Relaxed point defects in Cd5O12Mg7 (P-3m1)

Each is one defect in a periodic cell, named by the atoms that it adds and removes. Nearby atoms may have rearranged, and its site needn't be the most stable one. Unless it was free, the lattice is the bulk crystal's, which may come from another functional.

O in place of one Cd atom (Cd44Mg63O109, charge -2), loosely relaxed in r2SCAN:
216
Lattice="9.308 0 0 4.654 8.061 0 0 0 31.2517" pbc="T T T"
Cd 7.725 2.67 0.012
Cd 9.274 5.361 0.002
Cd 7.731 8.034 0.003
Cd 10.827 8.04 0.011
Cd 13.934 8.038 0.012
O 3.073 1.764 1.408
O 6.157 1.764 1.407
O 9.279 1.77 1.387
O 4.608 4.449 1.403
O 7.719 4.481 1.404
O 10.824 4.462 1.407
O 6.192 7.127 1.404
O 9.265 7.136 1.436
O 12.366 7.132 1.407
Cd 1.498 0.878 2.94
Cd 4.605 0.883 2.92
Cd 9.269 3.54 2.937
Cd 3.057 3.553 2.911
Cd 6.116 3.598 2.889
Cd 4.626 6.18 2.89
Cd 10.827 6.229 2.921
Cd 7.744 0.884 2.966
Cd 7.703 6.237 2.97
O 7.614 2.748 4.172
O 4.64 7.904 4.173
O 1.551 2.685 4.274
O 10.771 8.009 4.31
O 4.567 2.669 4.396
O 12.353 5.303 4.395
O 9.28 5.353 4.375
O 7.73 8.044 4.376
O 6.195 5.363 4.463
Cd 6.154 1.806 5.736
Cd 12.401 7.11 5.734
Cd 2.932 1.78 5.837
Cd 7.808 4.297 5.832
Cd 10.767 4.336 5.836
Cd 9.262 7.135 5.845
Cd 6.079 7.295 5.832
Cd 4.644 4.472 5.863
O 8.14 1.119 6.358
O 4.706 0.904 7.349
O 10.891 6.312 7.349
O 3.112 3.59 7.373
O 6.218 3.579 7.386
O 4.656 6.285 7.387
O 7.762 6.276 7.363
O 1.65 0.864 7.453
O 9.328 3.688 7.454
O 7.799 0.925 7.8
Mg 10.836 2.676 8.431
Mg 6.229 5.39 8.445
Mg 0.114 0.007 8.486
Mg 3.145 0.006 8.464
Mg 4.677 2.683 8.463
Mg 7.816 2.787 8.489
Mg 9.331 5.413 8.464
Mg 12.416 5.4 8.463
Mg 10.833 8.047 8.506
O 3.15 1.808 9.733
O 4.674 4.494 9.716
O 7.769 4.504 9.738
O 10.894 4.516 9.732
O 6.228 7.17 9.738
O 9.328 7.182 9.715
O 6.204 1.815 9.765
O 9.379 1.837 9.78
O 12.426 7.158 9.766
Mg 7.789 0.919 10.844
Mg 3.126 3.601 10.845
Mg 1.592 0.927 10.863
Mg 4.677 0.927 10.873
Mg 6.218 3.6 10.86
Mg 9.351 3.61 10.864
Mg 4.671 6.279 10.859
Mg 7.771 6.283 10.858
Mg 10.892 6.282 10.872
O 0.026 0.018 12.107
O 3.127 0.018 12.1
O 6.221 0.015 12.108
O 1.587 2.713 12.115
O 4.674 2.711 12.114
O 7.781 2.708 12.107
O 3.127 5.388 12.114
O 6.225 5.39 12.104
O 9.331 5.394 12.099
Mg 3.127 1.816 13.245
Mg 6.231 1.81 13.238
Mg 9.332 1.81 13.236
Mg 4.674 4.497 13.244
Mg 7.778 4.495 13.238
Mg 10.887 4.496 13.246
Mg 6.226 7.184 13.238
Mg 9.329 7.183 13.241
Mg 12.434 7.187 13.238
O 1.573 0.913 14.471
O 4.674 0.912 14.472
O 7.777 0.913 14.471
O 3.124 3.601 14.479
O 6.227 3.601 14.473
O 9.329 3.601 14.471
O 4.675 6.289 14.473
O 7.778 6.287 14.469
O 10.879 6.287 14.472
Mg 0.02 0.019 15.62
Mg 3.122 0.018 15.62
Mg 6.225 0.017 15.62
Mg 1.57 2.704 15.622
Mg 4.675 2.704 15.622
Mg 7.777 2.704 15.62
Mg 3.123 5.393 15.622
Mg 6.225 5.392 15.62
Mg 9.328 5.391 15.621
O 3.119 1.807 16.837
O 6.223 1.807 16.837
O 9.325 1.808 16.836
O 4.671 4.494 16.837
O 7.774 4.495 16.836
O 10.877 4.494 16.838
O 6.223 7.181 16.836
O 9.325 7.181 16.837
O 12.428 7.182 16.837
Mg 1.567 0.911 18
Mg 4.669 0.911 18
Mg 7.772 0.911 18.001
Mg 3.118 3.597 18.001
Mg 6.221 3.598 18
Mg 9.324 3.599 18
Mg 4.67 6.285 18
Mg 7.772 6.285 18.001
Mg 10.875 6.285 18
O 0.014 0.013 19.2
O 3.116 0.014 19.2
O 6.218 0.013 19.2
O 1.564 2.7 19.2
O 4.668 2.7 19.2
O 7.77 2.702 19.2
O 3.116 5.388 19.2
O 6.219 5.387 19.2
O 9.322 5.388 19.2
Mg 3.115 1.804 20.38
Mg 6.217 1.804 20.38
Mg 9.319 1.803 20.38
Mg 4.666 4.49 20.38
Mg 7.769 4.492 20.381
Mg 10.871 4.49 20.38
Mg 6.218 7.177 20.38
Mg 9.319 7.178 20.38
Mg 12.422 7.177 20.38
O 1.561 0.907 21.564
O 4.664 0.907 21.564
O 7.766 0.906 21.564
O 3.112 3.593 21.564
O 6.215 3.594 21.564
O 9.318 3.593 21.564
O 4.664 6.28 21.564
O 7.766 6.281 21.565
O 10.869 6.28 21.564
Mg 0.007 0.008 22.763
Mg 3.11 0.01 22.764
Mg 6.212 0.009 22.763
Mg 1.559 2.695 22.764
Mg 4.661 2.696 22.763
Mg 7.764 2.696 22.763
Mg 3.11 5.383 22.763
Mg 6.212 5.383 22.763
Mg 9.315 5.382 22.764
O 3.11 1.802 23.88
O 6.213 1.801 23.88
O 9.315 1.8 23.88
O 4.661 4.487 23.881
O 7.763 4.486 23.879
O 10.867 4.487 23.879
O 6.212 7.174 23.879
O 9.315 7.174 23.878
O 12.418 7.175 23.88
Cd 1.548 0.898 25.399
Cd 4.653 0.898 25.397
Cd 7.755 0.897 25.399
Cd 3.101 3.584 25.401
Cd 6.203 3.583 25.399
Cd 9.306 3.583 25.399
Cd 4.651 6.272 25.4
Cd 7.754 6.271 25.396
Cd 10.858 6.271 25.397
O 4.646 2.682 26.833
O 7.748 2.682 26.833
O 10.851 2.683 26.833
O 6.196 5.369 26.829
O 9.3 5.369 26.824
O 12.402 5.371 26.833
O 7.748 8.058 26.824
O 10.852 8.057 26.827
O 13.953 8.058 26.833
Cd 3.086 1.779 28.322
Cd 6.192 1.779 28.325
Cd 9.291 1.781 28.331
Cd 4.639 4.469 28.32
Cd 7.742 4.467 28.32
Cd 10.841 4.469 28.322
Cd 6.189 7.157 28.32
Cd 9.293 7.155 28.314
Cd 12.394 7.159 28.325
O 1.532 0.878 29.748
O 4.631 0.875 29.742
O 3.082 3.569 29.748
O 6.182 3.568 29.748
O 9.285 3.572 29.748
O 4.631 6.254 29.748
O 7.739 6.257 29.731
O 10.832 6.257 29.742
O 7.734 0.88 29.752
Cd 4.624 2.657 31.235
Cd 10.831 2.667 31.248
Cd 6.183 5.359 31.232
Cd 12.373 5.359 31.234

O in place of one Cd atom (Cd44Mg63O109, charge -1, atomic moments summing to 0.9 μB), loosely relaxed in r2SCAN:
216
Lattice="9.308 0 0 4.654 8.061 0 0 0 31.2517" pbc="T T T"
Cd 7.725 2.668 -0.001
Cd 10.827 8.042 0
Cd 13.933 8.039 -0.002
O 3.072 1.758 1.413
O 6.161 1.766 1.432
O 9.269 1.769 1.413
O 4.609 4.451 1.418
O 7.719 4.465 1.439
O 10.811 4.458 1.419
O 6.182 7.131 1.426
O 9.266 7.136 1.447
O 12.369 7.134 1.425
Cd 1.489 0.872 2.937
Cd 4.6 0.874 2.905
Cd 7.738 0.874 2.946
Cd 3.047 3.547 2.887
Cd 9.253 3.537 2.936
Cd 6.119 3.593 2.885
Cd 4.622 6.193 2.892
Cd 10.819 6.229 2.912
Cd 7.703 6.24 2.955
O 7.602 2.715 4.247
O 4.617 7.913 4.242
O 10.84 2.684 4.267
O 10.788 8.023 4.347
O 4.548 2.663 4.395
O 12.349 5.294 4.372
O 6.189 5.354 4.45
O 9.274 5.351 4.378
O 7.728 8.043 4.381
Cd 6.117 1.834 5.697
Cd 12.384 7.069 5.734
Cd 2.913 1.78 5.832
Cd 10.762 4.327 5.83
Cd 9.261 7.142 5.846
Cd 6.107 7.268 5.838
Cd 7.804 4.348 5.852
Cd 4.637 4.475 5.853
O 8.132 1.17 6.364
O 4.731 0.914 7.32
O 10.902 6.324 7.343
O 1.629 0.862 7.446
O 3.114 3.591 7.355
O 6.229 3.569 7.368
O 4.643 6.306 7.378
O 7.76 6.28 7.361
O 9.328 3.69 7.454
O 7.815 0.974 7.723
Mg 10.841 2.681 8.438
Mg 3.14 0.011 8.47
Mg 4.678 2.687 8.459
Mg 7.827 2.83 8.522
Mg 6.226 5.394 8.457
Mg 9.338 5.415 8.474
Mg 12.417 5.393 8.469
Mg 10.822 8.037 8.519
Mg 4.793 8.054 8.529
O 3.155 1.806 9.711
O 6.231 1.806 9.719
O 4.681 4.494 9.696
O 7.77 4.512 9.731
O 10.897 4.518 9.721
O 6.235 7.165 9.733
O 9.33 7.184 9.701
O 12.437 7.184 9.723
O 9.37 1.826 9.756
Mg 3.13 3.599 10.85
Mg 1.597 0.926 10.879
Mg 4.68 0.925 10.876
Mg 7.795 0.921 10.866
Mg 6.222 3.603 10.872
Mg 9.357 3.61 10.88
Mg 4.676 6.278 10.874
Mg 7.775 6.284 10.872
Mg 10.899 6.282 10.88
O 0.028 0.016 12.092
O 3.131 0.018 12.086
O 6.229 0.016 12.086
O 1.59 2.709 12.095
O 4.683 2.706 12.089
O 7.783 2.707 12.09
O 3.133 5.39 12.092
O 6.226 5.388 12.093
O 9.337 5.393 12.086
Mg 6.234 1.808 13.25
Mg 9.335 1.808 13.248
Mg 7.781 4.493 13.249
Mg 6.228 7.182 13.25
Mg 9.333 7.183 13.249
Mg 3.131 1.813 13.253
Mg 4.678 4.494 13.252
Mg 10.892 4.494 13.253
Mg 12.438 7.185 13.25
O 1.576 0.912 14.459
O 4.678 0.912 14.459
O 7.78 0.911 14.459
O 3.128 3.599 14.462
O 6.229 3.598 14.46
O 9.333 3.599 14.458
O 4.677 6.286 14.462
O 7.78 6.285 14.457
O 10.883 6.286 14.458
Mg 0.022 0.016 15.628
Mg 3.124 0.015 15.627
Mg 6.227 0.015 15.628
Mg 1.573 2.702 15.628
Mg 4.677 2.702 15.629
Mg 7.779 2.703 15.628
Mg 3.125 5.39 15.63
Mg 6.227 5.389 15.627
Mg 9.33 5.389 15.627
O 3.122 1.806 16.83
O 6.224 1.806 16.83
O 9.327 1.806 16.829
O 4.673 4.493 16.831
O 7.776 4.493 16.829
O 10.878 4.493 16.83
O 6.225 7.18 16.829
O 9.326 7.18 16.829
O 12.429 7.18 16.83
Mg 1.569 0.909 18.004
Mg 4.67 0.909 18.005
Mg 7.773 0.91 18.004
Mg 3.119 3.596 18.005
Mg 6.222 3.597 18.005
Mg 9.325 3.597 18.005
Mg 4.671 6.284 18.005
Mg 7.773 6.284 18.005
Mg 10.876 6.283 18.005
O 0.015 0.013 19.197
O 3.117 0.013 19.197
O 6.219 0.013 19.197
O 1.566 2.699 19.197
O 4.669 2.7 19.197
O 7.771 2.7 19.197
O 3.117 5.387 19.197
O 6.22 5.387 19.197
O 9.322 5.387 19.197
Mg 3.116 1.803 20.381
Mg 6.218 1.803 20.381
Mg 9.321 1.803 20.381
Mg 4.667 4.49 20.381
Mg 7.769 4.49 20.382
Mg 10.872 4.49 20.382
Mg 6.218 7.177 20.381
Mg 9.32 7.177 20.382
Mg 12.423 7.177 20.381
O 1.562 0.906 21.565
O 4.664 0.906 21.565
O 7.767 0.906 21.565
O 3.113 3.593 21.565
O 6.216 3.593 21.565
O 9.318 3.593 21.565
O 4.664 6.28 21.565
O 7.767 6.28 21.565
O 10.87 6.28 21.565
Mg 0.007 0.008 22.761
Mg 3.11 0.008 22.761
Mg 6.212 0.008 22.761
Mg 1.559 2.695 22.762
Mg 4.661 2.695 22.761
Mg 7.764 2.695 22.761
Mg 3.11 5.382 22.762
Mg 6.212 5.382 22.762
Mg 9.315 5.382 22.762
O 3.109 1.801 23.885
O 6.212 1.8 23.885
O 9.315 1.8 23.886
O 4.66 4.487 23.886
O 7.763 4.486 23.885
O 10.866 4.486 23.885
O 6.212 7.174 23.885
O 9.315 7.174 23.884
O 12.418 7.174 23.885
Cd 1.547 0.898 25.395
Cd 4.651 0.897 25.393
Cd 7.754 0.897 25.395
Cd 3.099 3.584 25.396
Cd 6.202 3.584 25.395
Cd 9.305 3.583 25.395
Cd 4.65 6.272 25.395
Cd 7.753 6.271 25.392
Cd 10.857 6.271 25.393
O 4.643 2.682 26.841
O 7.745 2.682 26.841
O 10.848 2.683 26.842
O 6.194 5.37 26.839
O 9.297 5.369 26.835
O 12.399 5.371 26.841
O 7.745 8.057 26.835
O 10.849 8.057 26.837
O 13.95 8.057 26.841
Cd 3.084 1.78 28.316
Cd 6.19 1.78 28.319
Cd 9.289 1.781 28.323
Cd 4.637 4.469 28.315
Cd 7.74 4.468 28.315
Cd 10.839 4.47 28.317
Cd 6.187 7.157 28.315
Cd 9.291 7.156 28.312
Cd 12.393 7.158 28.32
O 1.528 0.878 29.759
O 4.63 0.875 29.755
O 7.731 0.88 29.764
O 3.079 3.569 29.758
O 6.181 3.569 29.763
O 9.281 3.571 29.761
O 4.63 6.253 29.762
O 7.734 6.254 29.752
O 10.829 6.259 29.756
Cd 4.624 2.658 31.227
Cd 10.826 2.665 31.24
Cd 6.183 5.359 31.231
Cd 9.272 5.357 31.248
Cd 12.369 5.359 31.229
Cd 7.728 8.034 31.244

Mg in place of one O atom (Cd45Mg64O107, charge +2), loosely relaxed in r2SCAN:
216
Lattice="9.308 0 0 4.654 8.061 0 0 0 31.2517" pbc="T T T"
Cd 6.203 5.393 0.02
Cd 9.386 5.425 -0.002
Mg 8.087 1.201 1.123
O 3.078 1.81 1.443
O 4.676 4.52 1.424
O 10.879 4.478 1.44
O 6.298 1.809 1.494
O 7.818 4.436 1.458
O 6.234 7.213 1.474
O 9.347 7.181 1.487
O 12.501 7.386 1.56
Cd 3.118 3.587 2.946
Cd 1.503 0.915 2.964
Cd 4.642 0.899 2.955
Cd 9.313 3.511 2.958
Cd 6.223 3.583 2.96
Cd 10.858 6.25 2.958
Cd 4.679 6.276 2.969
Cd 7.773 6.264 2.966
Cd 7.679 0.802 3.501
O 3.066 0.003 4.365
O 1.551 2.677 4.392
O 4.663 2.671 4.383
O 9.299 5.31 4.365
O 6.209 5.353 4.393
O 12.408 5.389 4.378
O 7.746 2.714 4.492
O 4.715 8.009 4.524
O 10.726 7.975 4.54
Cd 3.093 1.764 5.887
Cd 4.642 4.461 5.884
Cd 7.744 4.47 5.925
Cd 10.846 4.464 5.888
Cd 6.218 7.127 5.934
Cd 9.237 7.107 5.932
Cd 6.142 1.789 5.987
Cd 9.334 1.791 5.977
Cd 12.391 7.091 5.998
O 3.085 3.559 7.35
O 1.549 0.868 7.391
O 4.615 0.865 7.39
O 7.736 0.87 7.373
O 6.182 3.573 7.388
O 9.294 3.571 7.387
O 4.647 6.23 7.393
O 7.735 6.239 7.399
O 10.826 6.229 7.391
Mg 1.544 2.669 8.552
Mg 4.628 2.669 8.554
Mg 7.74 2.67 8.558
Mg 3.086 5.34 8.557
Mg 6.184 5.347 8.559
Mg 9.297 5.345 8.56
Mg 4.644 8.036 8.56
Mg 7.738 8.046 8.562
Mg 10.834 8.035 8.557
O 3.087 1.777 9.706
O 6.189 1.77 9.697
O 9.293 1.771 9.698
O 4.635 4.454 9.705
O 7.742 4.457 9.705
O 10.848 4.453 9.705
O 6.191 7.144 9.706
O 9.292 7.144 9.705
O 12.395 7.144 9.698
Mg 1.538 0.879 10.92
Mg 4.641 0.879 10.921
Mg 7.743 0.877 10.917
Mg 3.089 3.564 10.923
Mg 6.192 3.563 10.92
Mg 9.296 3.563 10.92
Mg 4.64 6.252 10.92
Mg 7.744 6.252 10.919
Mg 10.847 6.251 10.92
O 4.644 2.671 12.075
O 7.746 2.67 12.073
O 10.848 2.671 12.075
O 6.194 5.358 12.073
O 9.298 5.358 12.074
O 12.4 5.359 12.075
O 7.746 8.046 12.074
O 10.849 8.046 12.073
O 13.95 8.046 12.073
Mg 3.095 1.778 13.277
Mg 6.197 1.779 13.276
Mg 9.299 1.779 13.277
Mg 4.647 4.466 13.277
Mg 7.748 4.466 13.276
Mg 10.85 4.467 13.277
Mg 6.197 7.153 13.276
Mg 9.3 7.153 13.276
Mg 12.402 7.153 13.276
O 1.546 0.886 14.445
O 4.649 0.886 14.445
O 7.751 0.886 14.445
O 3.097 3.574 14.445
O 6.2 3.573 14.445
O 9.302 3.574 14.445
O 4.648 6.261 14.445
O 7.751 6.26 14.445
O 10.853 6.261 14.445
Mg 1.548 2.681 15.633
Mg 4.652 2.681 15.633
Mg 7.754 2.681 15.633
Mg 3.1 5.368 15.634
Mg 6.203 5.368 15.633
Mg 9.305 5.368 15.634
Mg 4.651 8.055 15.633
Mg 7.754 8.054 15.634
Mg 10.856 8.055 15.634
O 3.103 1.788 16.817
O 6.206 1.789 16.817
O 9.308 1.789 16.817
O 4.655 4.476 16.817
O 7.757 4.476 16.817
O 10.859 4.476 16.817
O 6.206 7.162 16.817
O 9.308 7.163 16.818
O 12.411 7.163 16.817
Mg 1.555 0.896 17.99
Mg 4.658 0.897 17.99
Mg 7.76 0.896 17.99
Mg 3.106 3.583 17.989
Mg 6.209 3.583 17.99
Mg 9.311 3.583 17.99
Mg 4.657 6.27 17.99
Mg 7.76 6.27 17.99
Mg 10.863 6.27 17.99
O 0.007 0.005 19.187
O 3.11 0.004 19.189
O 6.213 0.005 19.188
O 1.558 2.692 19.187
O 4.661 2.692 19.187
O 7.764 2.692 19.188
O 3.11 5.378 19.188
O 6.213 5.379 19.189
O 9.315 5.379 19.189
Mg 3.113 1.801 20.346
Mg 6.216 1.8 20.346
Mg 9.318 1.8 20.346
Mg 4.664 4.486 20.346
Mg 7.767 4.485 20.347
Mg 10.87 4.486 20.346
Mg 6.215 7.174 20.347
Mg 9.319 7.174 20.347
Mg 12.421 7.174 20.346
O 1.564 0.909 21.557
O 4.669 0.909 21.557
O 7.772 0.909 21.558
O 3.117 3.595 21.556
O 6.221 3.594 21.559
O 9.322 3.593 21.558
O 4.668 6.284 21.559
O 7.77 6.282 21.562
O 10.875 6.283 21.557
Mg 0.017 0.02 22.709
Mg 3.118 0.021 22.707
Mg 6.225 0.018 22.707
Mg 1.568 2.702 22.71
Mg 4.67 2.703 22.708
Mg 7.776 2.701 22.71
Mg 3.119 5.389 22.707
Mg 6.22 5.388 22.707
Mg 9.328 5.387 22.707
O 3.124 1.807 23.869
O 6.231 1.808 23.879
O 9.328 1.81 23.886
O 4.677 4.5 23.867
O 7.782 4.493 23.879
O 10.877 4.501 23.869
O 6.224 7.194 23.876
O 9.334 7.19 23.87
O 12.431 7.193 23.877
Cd 1.578 0.921 25.345
Cd 4.677 0.915 25.331
Cd 7.781 0.921 25.343
Cd 3.123 3.605 25.315
Cd 6.229 3.6 25.324
Cd 9.335 3.606 25.342
Cd 4.673 6.301 25.322
Cd 7.783 6.299 25.315
Cd 10.879 6.301 25.326
O 3.144 0.023 26.831
O 1.58 2.713 26.812
O 4.678 2.704 26.794
O 6.221 5.403 26.783
O 9.342 5.419 26.817
O 12.425 5.418 26.794
O 6.244 0.034 26.865
O 9.319 0.038 26.873
O 7.785 2.694 26.874
Cd 3.148 1.843 28.25
Cd 6.219 1.812 28.239
Cd 4.624 4.491 28.199
Cd 10.924 4.516 28.235
Cd 7.778 4.556 28.183
Cd 6.266 7.163 28.213
Cd 12.431 7.199 28.248
Cd 9.346 1.82 28.266
Cd 9.318 7.178 28.274
O 6.128 3.638 29.616
O 9.407 3.66 29.649
O 1.637 0.93 29.68
O 4.715 0.928 29.735
O 4.652 6.232 29.659
O 10.926 6.322 29.741
O 3.101 3.587 29.82
O 7.762 6.264 29.851
O 7.917 1.026 30.327
Cd 7.727 3.123 30.912
Cd 4.954 7.867 31.013
Cd 3.176 0.045 31.247
Cd 4.674 2.701 31.236
Cd 10.827 2.678 31.219
Cd 3.119 5.398 31.231
Cd 10.769 8.014 31.19

Mg in place of one O atom (Cd45Mg64O107, charge +4), loosely relaxed in r2SCAN:
216
Lattice="9.308 0 0 4.654 8.061 0 0 0 31.2517" pbc="T T T"
Cd 0.001 0 0.009
Cd 3.103 0 0.009
Cd 6.206 0 0.009
Cd 1.552 2.687 0.009
Cd 4.655 2.688 0.009
Cd 7.757 2.687 0.009
Cd 3.103 5.374 0.009
Cd 6.206 5.374 0.009
Cd 9.308 5.374 0.009
O 3.108 1.796 1.465
O 6.211 1.796 1.465
O 9.314 1.796 1.466
O 4.66 4.484 1.465
O 7.762 4.483 1.465
O 10.865 4.483 1.465
O 6.211 7.17 1.465
O 9.314 7.17 1.465
O 12.417 7.17 1.466
Cd 1.558 0.901 2.913
Cd 4.661 0.901 2.912
Cd 7.763 0.901 2.913
Cd 3.11 3.588 2.912
Cd 6.212 3.588 2.913
Cd 9.315 3.588 2.912
Cd 4.661 6.275 2.913
Cd 7.763 6.275 2.913
Cd 10.866 6.275 2.912
O 0.006 0.007 4.378
O 3.109 0.007 4.379
O 6.213 0.007 4.379
O 1.558 2.695 4.379
O 4.661 2.694 4.378
O 7.764 2.694 4.379
O 3.109 5.381 4.379
O 6.212 5.381 4.378
O 9.315 5.38 4.379
Cd 3.104 1.795 5.808
Cd 6.208 1.794 5.808
Cd 9.31 1.795 5.809
Cd 4.656 4.482 5.808
Cd 7.758 4.481 5.808
Cd 10.86 4.481 5.809
Cd 6.207 7.169 5.807
Cd 9.309 7.168 5.806
Cd 12.413 7.169 5.809
O 1.546 0.896 7.343
O 4.65 0.892 7.341
O 7.755 0.896 7.343
O 3.097 3.581 7.339
O 6.203 3.581 7.339
O 9.304 3.58 7.344
O 4.65 6.27 7.339
O 7.755 6.27 7.341
O 10.853 6.269 7.34
Mg 3.101 -0.001 8.405
Mg 4.652 2.687 8.405
Mg 7.753 2.687 8.408
Mg 10.858 2.687 8.408
Mg 6.203 5.374 8.405
Mg 9.305 5.376 8.405
Mg 12.408 5.374 8.405
Mg 10.856 8.06 8.404
Mg 13.96 8.06 8.408
O 3.1 1.788 9.67
O 6.202 1.788 9.669
O 9.305 1.791 9.695
O 4.651 4.478 9.657
O 7.755 4.479 9.669
O 10.854 4.479 9.67
O 6.205 7.165 9.669
O 9.304 7.164 9.687
O 12.406 7.165 9.668
Mg 1.577 0.879 10.749
Mg 7.726 0.879 10.748
Mg 9.306 3.615 10.749
Mg 4.652 0.898 10.772
Mg 3.11 3.588 10.763
Mg 6.194 3.587 10.764
Mg 4.652 6.26 10.764
Mg 7.752 6.268 10.772
Mg 10.86 6.269 10.772
O 4.652 2.684 12.025
O 6.205 5.375 12.024
O 12.407 5.375 12.025
O 3.082 0.009 12.083
O 6.218 0.008 12.08
O 1.561 2.693 12.068
O 7.741 2.695 12.064
O 9.306 5.352 12.084
O 4.652 8.045 12.064
Mg 9.304 1.79 12.914
Mg 3.149 1.806 13.138
Mg 6.16 1.803 13.14
Mg 4.653 4.478 13.147
Mg 7.718 4.512 13.138
Mg 10.896 4.513 13.137
Mg 6.214 7.118 13.139
Mg 12.399 7.122 13.141
Mg 9.306 7.165 13.193
O 4.651 0.915 14.439
O 3.173 3.623 14.382
O 6.128 3.629 14.381
O 4.655 6.178 14.381
O 7.739 6.259 14.441
O 10.874 6.257 14.439
O 1.473 0.931 14.583
O 7.816 0.928 14.56
O 9.301 3.493 14.587
Mg 9.293 1.778 15.363
Mg 4.652 2.678 15.611
Mg 6.215 5.378 15.612
Mg 9.309 5.407 15.631
Mg 12.402 5.376 15.611
Mg 7.785 8.046 15.631
Mg 10.834 8.047 15.628
Mg 1.989 2.942 15.665
Mg 7.31 2.958 15.669
Mg 4.664 7.534 15.671
O 3.118 1.805 16.825
O 6.194 1.808 16.823
O 4.656 4.479 16.812
O 7.738 4.493 16.829
O 10.879 4.487 16.826
O 6.208 7.141 16.828
O 12.418 7.145 16.823
O 9.311 7.168 16.816
Mg 4.657 0.89 18.072
Mg 3.139 3.603 18.131
Mg 6.172 3.604 18.133
Mg 4.656 6.229 18.134
Mg 7.764 6.273 18.074
Mg 10.856 6.274 18.072
Mg 1.676 0.826 18.155
Mg 7.638 0.826 18.154
Mg 9.311 3.725 18.155
O 9.312 0.036 19.119
O 7.791 2.672 19.12
O 10.834 2.672 19.123
O 4.658 2.683 19.215
O 6.213 5.378 19.217
O 9.311 5.407 19.212
O 12.409 5.378 19.215
O 7.787 8.047 19.212
O 10.836 8.047 19.211
Mg 9.311 1.792 20.435
Mg 3.127 1.784 20.492
Mg 6.187 1.784 20.492
Mg 4.656 4.479 20.5
Mg 7.756 4.502 20.493
Mg 10.866 4.501 20.492
Mg 6.226 7.151 20.493
Mg 9.311 7.166 20.48
Mg 12.396 7.152 20.492
O 1.555 0.897 21.551
O 4.658 0.895 21.59
O 7.76 0.897 21.551
O 3.098 3.579 21.569
O 6.218 3.579 21.568
O 9.312 3.584 21.551
O 4.657 6.281 21.568
O 7.762 6.272 21.591
O 10.862 6.272 21.59
Mg 0.003 0.006 22.834
Mg 1.55 2.684 22.834
Mg 7.765 2.685 22.833
Mg 4.657 2.684 22.855
Mg 6.212 5.377 22.855
Mg 9.311 5.379 22.851
Mg 12.41 5.377 22.856
Mg 7.764 8.059 22.851
Mg 10.859 8.059 22.851
O 3.105 1.793 23.908
O 6.213 1.793 23.908
O 9.312 1.793 23.9
O 4.659 4.48 23.904
O 7.762 4.477 23.908
O 10.862 4.477 23.909
O 6.208 7.17 23.909
O 9.313 7.167 23.922
O 12.417 7.169 23.909
Cd 1.549 0.894 25.45
Cd 7.756 0.894 25.45
Cd 9.306 3.578 25.449
Cd 4.653 0.894 25.455
Cd 3.1 3.579 25.451
Cd 6.206 3.579 25.451
Cd 4.653 6.268 25.452
Cd 7.755 6.266 25.455
Cd 10.858 6.266 25.456
O 4.648 2.682 26.881
O 7.75 2.68 26.881
O 10.852 2.681 26.88
O 3.098 5.366 26.881
O 6.199 5.366 26.881
O 9.302 5.366 26.883
O 7.75 8.054 26.882
O 10.854 8.054 26.883
O 13.956 8.054 26.879
Cd 3.096 1.786 28.353
Cd 6.2 1.786 28.354
Cd 9.302 1.786 28.352
Cd 4.649 4.472 28.354
Cd 7.751 4.472 28.354
Cd 10.854 4.472 28.354
Cd 6.2 7.16 28.353
Cd 9.302 7.159 28.355
Cd 12.406 7.16 28.353
O 1.547 0.892 29.803
O 4.65 0.892 29.803
O 7.753 0.892 29.802
O 3.099 3.579 29.802
O 6.201 3.579 29.802
O 9.303 3.578 29.802
O 4.65 6.265 29.802
O 7.752 6.264 29.803
O 10.856 6.265 29.803
